Relaxed structures: Fm-3m LaMg3(100) on P4/nmm SrHCl(001)

5 cells of LaMg3(100) on 8 of SrHCl(001), with [031] along [110]; the film is strained by −2.2% and −2.2% in the plane and +2.5% along its normal. The learned potential PET-MAD placed the film on the substrate, for up to three pairs of terminations. DFT then relaxed up to 6 Å on each side of the interface, with the rest of the substrate held and the rest of the film rigid, and the same atoms of each slab alone.

The interface (48 Cl, 48 H, 20 La, 60 Mg and 48 Sr atoms), relaxed in r2SCAN+rVV10:
224
Lattice="8.1691 8.1691 0 -8.1691 8.1691 0 0 0 50.4" pbc="T T F"
Cl -2.04 4.09 7.636
Cl 2.045 4.09 7.636
Cl -6.124 8.174 7.636
Cl -2.04 8.174 7.636
Cl 2.045 8.174 7.636
Cl 6.129 8.174 7.636
Cl -2.04 12.259 7.636
Cl 2.045 12.259 7.636
Sr 0.003 2.046 8.75
Sr -4.081 6.13 8.75
Sr 0.003 6.13 8.75
Sr 4.088 6.13 8.75
Sr -4.081 10.215 8.75
Sr 0.003 10.215 8.75
Sr 4.088 10.215 8.75
Sr 0.003 14.299 8.75
H 0.001 0.001 10.154
H -2.044 2.044 10.153
H 2.04 2.044 10.153
H -4.084 4.086 10.154
H 0.001 4.086 10.154
H 4.085 4.086 10.154
H -6.129 6.129 10.153
H -2.044 6.129 10.153
H 2.04 6.129 10.153
H 6.125 6.129 10.153
H -4.084 8.17 10.154
H 0.001 8.17 10.154
H 4.085 8.17 10.154
H -2.044 10.213 10.153
H 2.04 10.213 10.153
H 0.001 12.255 10.154
Sr -2.043 4.087 11.549
Sr 2.041 4.087 11.549
Sr -6.128 8.171 11.549
Sr -2.043 8.171 11.549
Sr 2.041 8.171 11.549
Sr 6.126 8.171 11.549
Sr -2.043 12.256 11.549
Sr 2.041 12.256 11.549
Cl 0 2.042 12.601
Cl -4.085 6.127 12.601
Cl 0 6.127 12.601
Cl 4.085 6.127 12.601
Cl -4.085 10.211 12.601
Cl 0 10.211 12.601
Cl 4.085 10.211 12.601
Cl 0 14.296 12.601
Cl -2.042 4.085 14.657
Cl 2.042 4.085 14.657
Cl -6.127 8.169 14.657
Cl -2.042 8.169 14.657
Cl 2.042 8.169 14.657
Cl 6.127 8.169 14.657
Cl -2.042 12.254 14.657
Cl 2.042 12.254 14.657
Sr 0 2.042 15.692
Sr -4.085 6.127 15.692
Sr 0 6.127 15.692
Sr 4.085 6.127 15.692
Sr -4.085 10.211 15.692
Sr 0 10.211 15.692
Sr 4.085 10.211 15.692
Sr 0 14.296 15.692
H 0 0 17.1
H -2.042 2.042 17.1
H 2.042 2.042 17.1
H -4.085 4.085 17.1
H 0 4.085 17.1
H 4.085 4.085 17.1
H -6.127 6.127 17.1
H -2.042 6.127 17.1
H 2.042 6.127 17.1
H 6.127 6.127 17.1
H -4.085 8.169 17.1
H 0 8.169 17.1
H 4.085 8.169 17.1
H -2.042 10.211 17.1
H 2.042 10.211 17.1
H 0 12.254 17.1
Sr -2.042 4.085 18.509
Sr 2.042 4.085 18.509
Sr -6.127 8.169 18.509
Sr -2.042 8.169 18.509
Sr 2.042 8.169 18.509
Sr 6.127 8.169 18.509
Sr -2.042 12.254 18.509
Sr 2.042 12.254 18.509
Cl 0 2.042 19.543
Cl -4.085 6.127 19.543
Cl 0 6.127 19.543
Cl 4.085 6.127 19.543
Cl -4.085 10.211 19.543
Cl 0 10.211 19.543
Cl 4.085 10.211 19.543
Cl 0 14.296 19.543
Cl -2.042 4.085 21.599
Cl 2.042 4.085 21.599
Cl -6.127 8.169 21.599
Cl -2.042 8.169 21.599
Cl 2.042 8.169 21.599
Cl 6.127 8.169 21.599
Cl -2.042 12.254 21.599
Cl 2.042 12.254 21.599
Sr -0.032 2.068 22.649
Sr 4.06 6.1 22.63
Sr -4.049 6.158 22.618
Sr -4.093 10.199 22.638
Sr 0.025 10.177 22.6
Sr 4.093 10.215 22.637
Sr -0.006 14.309 22.571
Sr 0.011 6.119 22.719
H -6.126 6.184 23.949
H 0.026 12.248 23.923
H -4.042 4.14 24.026
H -4.082 8.186 24.026
H 8.121 8.168 23.99
H -1.998 10.16 24.032
H 2.062 10.209 23.993
H -4.086 12.206 24.033
H -2.046 14.266 23.967
H 1.997 2.061 24.063
H -0.016 4.063 24.129
H -2.046 6.144 24.113
H 2.084 6.106 24.118
H 4.063 8.137 24.081
H 0.028 8.192 24.099
H 6.078 10.209 24.072
Sr -1.958 12.197 25.291
Sr 2.057 12.335 25.258
Sr 6.094 8.082 25.39
Sr -6.194 8.182 25.363
Sr -2.029 8.194 25.534
Sr 2.074 8.204 25.529
Sr 2.064 4.031 25.573
Sr -2.087 4.104 25.578
Cl 0.056 6.147 26.418
Cl -0.008 14.251 26.389
Cl -0.214 1.888 26.512
Cl 4.299 5.856 26.529
Cl -4.218 6.325 26.521
Cl -4.087 10.135 26.511
Cl 0.231 10.402 26.524
Cl 3.942 10.356 26.521
La 1.989 10.901 29.201
La -1.297 1.542 29.337
La 0.264 6.219 29.335
La -4.434 7.883 29.256
La -3.237 12.805 29.289
Mg 0.318 14.463 29.485
Mg 1.897 3.076 29.645
Mg -2.876 4.582 29.629
Mg 3.493 7.87 29.622
Mg -1.379 9.422 29.597
Mg -0.545 11.962 31.138
Mg 6.01 7.087 31.199
Mg -6.993 8.693 31.218
Mg 2.737 13.524 31.174
Mg -3.804 10.325 31.338
Mg 4.369 10.331 31.347
Mg -0.512 3.841 31.44
Mg 2.685 5.448 31.421
Mg -2.146 7.049 31.389
Mg 1.1 8.671 31.368
La -3.008 4.611 33.249
Mg -4.621 7.858 33.213
La 3.583 7.881 33.248
La -1.342 9.54 33.233
Mg 6.838 9.498 33.212
Mg 1.908 11.155 33.211
Mg -2.965 12.786 33.201
La 0.286 14.409 33.182
La 1.928 2.949 33.253
Mg 0.287 6.258 33.299
Mg -0.527 3.793 35.135
Mg -5.428 5.427 35.135
Mg 2.741 5.427 35.135
Mg -2.16 7.061 35.135
Mg 6.009 7.061 35.135
Mg -7.062 8.694 35.135
Mg 1.107 8.694 35.135
Mg -3.794 10.328 35.135
Mg 4.375 10.328 35.135
Mg -0.527 11.962 35.135
La -1.344 1.342 37.048
Mg 1.924 2.976 37.048
Mg -2.977 4.61 37.048
La 0.29 6.244 37.048
La -4.611 7.878 37.048
Mg 3.558 7.878 37.048
Mg -1.344 9.511 37.048
La 1.924 11.145 37.048
La -2.977 12.779 37.048
Mg 0.29 14.413 37.048
Mg -0.518 3.792 38.912
Mg -5.42 5.426 38.912
Mg 2.747 5.429 38.912
Mg -2.154 7.063 38.912
Mg 6.017 7.059 38.912
Mg -7.056 8.697 38.912
Mg 1.115 8.693 38.912
Mg -3.786 10.327 38.912
Mg 4.381 10.33 38.912
Mg -0.52 11.964 38.912
Mg -1.34 1.339 40.811
La 1.929 2.977 40.804
La -2.972 4.611 40.804
Mg 0.294 6.24 40.811
Mg -4.607 7.874 40.811
La 3.563 7.878 40.804
La -1.338 9.512 40.804
Mg 1.928 11.142 40.811
Mg -2.974 12.776 40.811
La 0.295 14.413 40.804
Mg -0.522 3.796 42.828
Mg -5.423 5.43 42.828
Mg 2.744 5.423 42.829
Mg -2.158 7.057 42.829
Mg 6.014 7.064 42.828
Mg -7.059 8.691 42.829
Mg 1.112 8.698 42.828
Mg -3.789 10.332 42.828
Mg 4.378 10.324 42.829
Mg -0.524 11.958 42.829

The strained slab of Fm-3m LaMg3(100) alone (20 La and 60 Mg atoms), relaxed in r2SCAN+rVV10:
80
Lattice="8.1691 8.1691 0 -8.1691 8.1691 0 0 0 26.88" pbc="T T F"
La -1.337 1.344 6.684
La 0.301 6.246 6.679
La -4.597 7.877 6.683
La 1.935 11.142 6.676
La -2.966 12.775 6.683
Mg 1.935 2.976 6.925
Mg -2.967 4.609 6.926
Mg 3.568 7.877 6.926
Mg -1.334 9.511 6.928
Mg 0.3 14.413 6.923
Mg -0.515 3.796 8.67
Mg -5.42 5.424 8.67
Mg 2.751 5.426 8.671
Mg -2.147 7.059 8.672
Mg 6.019 7.059 8.67
Mg -7.052 8.694 8.669
Mg 1.118 8.695 8.673
Mg -3.786 10.327 8.674
Mg 4.382 10.329 8.674
Mg -0.512 11.962 8.672
Mg -1.333 1.343 10.581
La 1.934 2.975 10.596
La -2.966 4.609 10.597
Mg 0.302 6.244 10.584
Mg -4.601 7.876 10.582
La 3.57 7.877 10.596
La -1.334 9.512 10.596
Mg 1.935 11.145 10.586
Mg -2.966 12.778 10.582
La 0.3 14.414 10.597
Mg -0.516 3.793 12.48
Mg -5.417 5.427 12.48
Mg 2.752 5.427 12.48
Mg -2.15 7.061 12.48
Mg 6.019 7.061 12.48
Mg -7.051 8.694 12.48
Mg 1.118 8.694 12.48
Mg -3.784 10.328 12.48
Mg 4.386 10.328 12.48
Mg -0.516 11.962 12.48
La -1.333 1.342 14.394
Mg 1.935 2.976 14.394
Mg -2.967 4.61 14.394
La 0.301 6.244 14.394
La -4.6 7.877 14.394
Mg 3.569 7.877 14.394
Mg -1.333 9.511 14.394
La 1.935 11.145 14.394
La -2.967 12.779 14.394
Mg 0.301 14.413 14.394
Mg -0.508 3.791 16.257
Mg -5.409 5.425 16.257
Mg 2.758 5.429 16.257
Mg -2.143 7.063 16.257
Mg 6.028 7.059 16.257
Mg -7.045 8.696 16.257
Mg 1.126 8.693 16.257
Mg -3.775 10.327 16.257
Mg 4.392 10.33 16.257
Mg -0.51 11.964 16.257
La 1.94 2.977 18.149
La -2.962 4.61 18.149
La 3.574 7.878 18.149
La -1.328 9.512 18.149
La 0.306 14.413 18.149
Mg -1.329 1.339 18.157
Mg 0.305 6.24 18.157
Mg -4.597 7.874 18.157
Mg 1.939 11.142 18.157
Mg -2.963 12.775 18.157
Mg -0.511 3.796 20.173
Mg -5.412 5.43 20.173
Mg 2.754 5.423 20.174
Mg -2.147 7.056 20.174
Mg 6.024 7.064 20.173
Mg -7.048 8.69 20.174
Mg 1.123 8.697 20.173
Mg -3.779 10.331 20.173
Mg 4.388 10.324 20.174
Mg -0.513 11.958 20.174

The interface (48 Cl, 48 H, 20 La, 60 Mg and 48 Sr atoms), relaxed in r2SCAN+rVV10:
224
Lattice="8.1691 8.1691 0 -8.1691 8.1691 0 0 0 50.4" pbc="T T F"
Cl -2.04 4.09 7.585
Cl 2.045 4.09 7.585
Cl -6.124 8.174 7.585
Cl -2.04 8.174 7.585
Cl 2.045 8.174 7.585
Cl 6.129 8.174 7.585
Cl -2.04 12.259 7.585
Cl 2.045 12.259 7.585
Sr 0.003 2.046 8.698
Sr -4.081 6.13 8.698
Sr 0.003 6.13 8.698
Sr 4.088 6.13 8.698
Sr -4.081 10.215 8.698
Sr 0.003 10.215 8.698
Sr 4.088 10.215 8.698
Sr 0.003 14.299 8.698
H 0.001 0.001 10.103
H -2.044 2.044 10.101
H 2.04 2.044 10.101
H -4.084 4.086 10.103
H 0.001 4.086 10.103
H 4.085 4.086 10.103
H -6.129 6.129 10.101
H -2.044 6.129 10.101
H 2.04 6.129 10.101
H 6.125 6.129 10.101
H -4.084 8.17 10.103
H 0.001 8.17 10.103
H 4.085 8.17 10.103
H -2.044 10.213 10.101
H 2.04 10.213 10.101
H 0.001 12.255 10.103
Sr -2.043 4.087 11.497
Sr 2.041 4.087 11.497
Sr -6.128 8.171 11.497
Sr -2.043 8.171 11.497
Sr 2.041 8.171 11.497
Sr 6.126 8.171 11.497
Sr -2.043 12.256 11.497
Sr 2.041 12.256 11.497
Cl 0 2.042 12.549
Cl -4.085 6.127 12.549
Cl 0 6.127 12.549
Cl 4.085 6.127 12.549
Cl -4.085 10.211 12.549
Cl 0 10.211 12.549
Cl 4.085 10.211 12.549
Cl 0 14.296 12.549
Cl -2.042 4.085 14.606
Cl 2.042 4.085 14.606
Cl -6.127 8.169 14.606
Cl -2.042 8.169 14.606
Cl 2.042 8.169 14.606
Cl 6.127 8.169 14.606
Cl -2.042 12.254 14.606
Cl 2.042 12.254 14.606
Sr 0 2.042 15.64
Sr -4.085 6.127 15.64
Sr 0 6.127 15.64
Sr 4.085 6.127 15.64
Sr -4.085 10.211 15.64
Sr 0 10.211 15.64
Sr 4.085 10.211 15.64
Sr 0 14.296 15.64
H 0 0 17.049
H -2.042 2.042 17.049
H 2.042 2.042 17.049
H -4.085 4.085 17.049
H 0 4.085 17.049
H 4.085 4.085 17.049
H -6.127 6.127 17.049
H -2.042 6.127 17.049
H 2.042 6.127 17.049
H 6.127 6.127 17.049
H -4.085 8.169 17.049
H 0 8.169 17.049
H 4.085 8.169 17.049
H -2.042 10.211 17.049
H 2.042 10.211 17.049
H 0 12.254 17.049
Sr -2.042 4.085 18.457
Sr 2.042 4.085 18.457
Sr -6.127 8.169 18.457
Sr -2.042 8.169 18.457
Sr 2.042 8.169 18.457
Sr 6.127 8.169 18.457
Sr -2.042 12.254 18.457
Sr 2.042 12.254 18.457
Cl 0 2.042 19.491
Cl -4.085 6.127 19.491
Cl 0 6.127 19.491
Cl 4.085 6.127 19.491
Cl -4.085 10.211 19.491
Cl 0 10.211 19.491
Cl 4.085 10.211 19.491
Cl 0 14.296 19.491
Cl -2.042 4.085 21.548
Cl 2.042 4.085 21.548
Cl -6.127 8.169 21.548
Cl -2.042 8.169 21.548
Cl 2.042 8.169 21.548
Cl 6.127 8.169 21.548
Cl -2.042 12.254 21.548
Cl 2.042 12.254 21.548
Sr -0.018 2.034 22.574
Sr -4.068 6.127 22.572
Sr 0.006 6.131 22.585
Sr 4.079 6.135 22.59
Sr -4.089 10.227 22.576
Sr 0.007 10.206 22.589
Sr 4.078 10.205 22.596
Sr 0.005 14.277 22.571
H 2.011 2.053 23.941
H -4.073 8.185 23.94
H -4.066 4.095 24
H -0.017 4.077 23.996
H 4.081 4.109 23.987
H -6.103 6.11 23.956
H -2.02 6.127 23.998
H 2.038 6.135 24.006
H 0.007 8.165 24.009
H 4.076 8.166 24.008
H -2.044 10.229 23.987
H 2.038 10.206 24.012
H 6.111 10.204 23.994
H 0.006 12.237 24.004
H -2.029 14.278 24.006
H -0.015 16.302 23.956
Sr -6.124 8.17 25.301
Sr -2.037 4.077 25.405
Sr 2.021 4.075 25.372
Sr 6.129 8.141 25.393
Sr -2.054 8.195 25.372
Sr -2.047 12.248 25.401
Sr 2.074 12.258 25.394
Sr 2.04 8.169 25.472
Cl -0.032 1.91 26.402
Cl -4.041 6.26 26.418
Cl -4.2 10.242 26.361
Cl 0.139 14.251 26.442
Cl 0.018 6.104 26.482
Cl 4.085 6.139 26.467
Cl -0.034 10.192 26.475
Cl 4.076 10.224 26.457
Mg -0.607 0.975 29.235
Mg 0.908 5.777 29.165
Mg -3.754 7.24 29.211
Mg 4.326 7.226 29.187
Mg -0.491 9.23 29.176
Mg 2.897 10.604 29.208
Mg 0.94 13.862 29.189
Mg -5.347 10.722 29.271
Mg -2.202 4.094 29.482
Mg -2.198 12.285 29.479
Mg -6.274 8.198 31.229
Mg 3.534 4.952 31.343
Mg -1.353 6.564 31.329
La 1.9 8.193 31.34
Mg 0.269 11.457 31.344
La 0.326 3.332 31.38
La -4.722 4.907 31.373
La -2.966 9.752 31.366
Mg 5.151 9.828 31.354
La -1.39 14.805 31.376
Mg -2.196 4.118 33.222
Mg -2.188 12.278 33.22
Mg -0.533 0.874 33.265
Mg 1.087 5.771 33.282
Mg -3.837 7.353 33.263
Mg 4.329 7.387 33.278
Mg -0.529 9.006 33.278
Mg -5.421 10.629 33.252
Mg 2.707 10.626 33.275
Mg 1.053 13.936 33.272
Mg 0.264 3.296 35.142
Mg -4.637 4.93 35.142
La 3.532 4.93 35.142
La -1.369 6.564 35.142
La -6.271 8.198 35.142
Mg 1.898 8.198 35.142
Mg -3.003 9.832 35.142
La 5.166 9.832 35.142
La 0.264 11.466 35.142
Mg -1.369 14.733 35.142
Mg -0.552 0.846 37.055
Mg -2.186 4.114 37.055
Mg 1.081 5.747 37.055
Mg -3.82 7.381 37.055
Mg 4.349 7.381 37.055
Mg -0.553 9.015 37.055
Mg -5.454 10.649 37.055
Mg 2.715 10.649 37.055
Mg -2.186 12.283 37.055
Mg 1.081 13.916 37.055
La 0.261 3.298 38.902
La -4.64 4.932 38.902
La 1.895 8.199 38.902
La -3.007 9.833 38.902
La -1.373 14.735 38.902
Mg 3.534 4.93 38.955
Mg -1.368 6.564 38.955
Mg -6.269 8.198 38.955
Mg 5.168 9.832 38.955
Mg 0.266 11.466 38.955
Mg -0.553 0.845 40.828
Mg -2.183 4.119 40.829
Mg 1.081 5.746 40.828
Mg -3.821 7.38 40.828
Mg 4.352 7.387 40.829
Mg -0.55 9.021 40.829
Mg 2.715 10.648 40.828
Mg -5.451 10.655 40.829
Mg -2.187 12.282 40.828
Mg 1.084 13.922 40.829
Mg 0.263 3.294 42.544
Mg -4.638 4.928 42.544
Mg 1.897 8.196 42.544
Mg -3.004 9.83 42.544
Mg -1.37 14.731 42.544
La 3.531 4.933 42.819
La -1.371 6.566 42.819
La -6.272 8.2 42.819
La 5.165 9.834 42.819
La 0.263 11.468 42.819

The strained slab of Fm-3m LaMg3(100) alone (20 La and 60 Mg atoms), relaxed in r2SCAN+rVV10:
80
Lattice="8.1691 8.1691 0 -8.1691 8.1691 0 0 0 26.88" pbc="T T F"
Mg -0.554 0.835 6.64
Mg -2.188 4.104 6.64
Mg 1.08 5.737 6.64
Mg -3.821 7.371 6.64
Mg 4.348 7.372 6.64
Mg -0.554 9.006 6.64
Mg -5.455 10.64 6.64
Mg 2.714 10.638 6.64
Mg -2.187 12.272 6.64
Mg 1.08 13.907 6.64
La 0.263 3.287 8.736
La -4.638 4.921 8.736
Mg 3.531 4.921 8.69
Mg -1.37 6.555 8.69
Mg -6.272 8.188 8.69
La 1.897 8.189 8.736
La -3.005 9.822 8.736
Mg 5.165 9.822 8.69
Mg 0.264 11.456 8.69
La -1.371 14.724 8.736
Mg -0.553 0.836 10.623
Mg -2.188 4.104 10.623
Mg 1.08 5.738 10.623
Mg -3.821 7.372 10.623
Mg 4.348 7.372 10.623
Mg -0.554 9.005 10.623
Mg -5.455 10.639 10.623
Mg 2.714 10.639 10.623
Mg -2.187 12.273 10.623
Mg 1.08 13.907 10.623
Mg 0.263 3.287 12.494
Mg -4.639 4.921 12.494
La 3.531 4.921 12.494
La -1.371 6.555 12.494
La -6.272 8.189 12.494
Mg 1.897 8.189 12.494
Mg -3.005 9.822 12.494
La 5.164 9.822 12.494
La 0.263 11.456 12.494
Mg -1.371 14.724 12.494
Mg -0.554 0.836 14.408
Mg -2.188 4.104 14.408
Mg 1.08 5.738 14.408
Mg -3.822 7.372 14.408
Mg 4.347 7.372 14.408
Mg -0.554 9.005 14.408
Mg -5.455 10.639 14.408
Mg 2.714 10.639 14.408
Mg -2.188 12.273 14.408
Mg 1.08 13.907 14.408
La 0.26 3.288 16.254
La -4.642 4.922 16.254
Mg 3.532 4.921 16.308
Mg -1.369 6.555 16.308
Mg -6.271 8.189 16.308
La 1.893 8.19 16.254
La -3.008 9.824 16.254
Mg 5.166 9.822 16.308
Mg 0.265 11.456 16.308
La -1.374 14.725 16.254
Mg -0.554 0.836 18.181
Mg -2.185 4.11 18.182
Mg 1.079 5.737 18.181
Mg -3.822 7.371 18.181
Mg 4.35 7.378 18.182
Mg -0.551 9.011 18.182
Mg -5.452 10.645 18.182
Mg 2.713 10.639 18.181
Mg -2.188 12.272 18.181
Mg 1.083 13.913 18.182
Mg 0.262 3.285 19.897
Mg -4.64 4.919 19.897
Mg 1.896 8.186 19.897
Mg -3.006 9.82 19.897
Mg -1.372 14.722 19.897
La 3.529 4.923 20.172
La -1.372 6.557 20.172
La -6.273 8.191 20.172
La 5.163 9.825 20.172
La 0.262 11.459 20.172
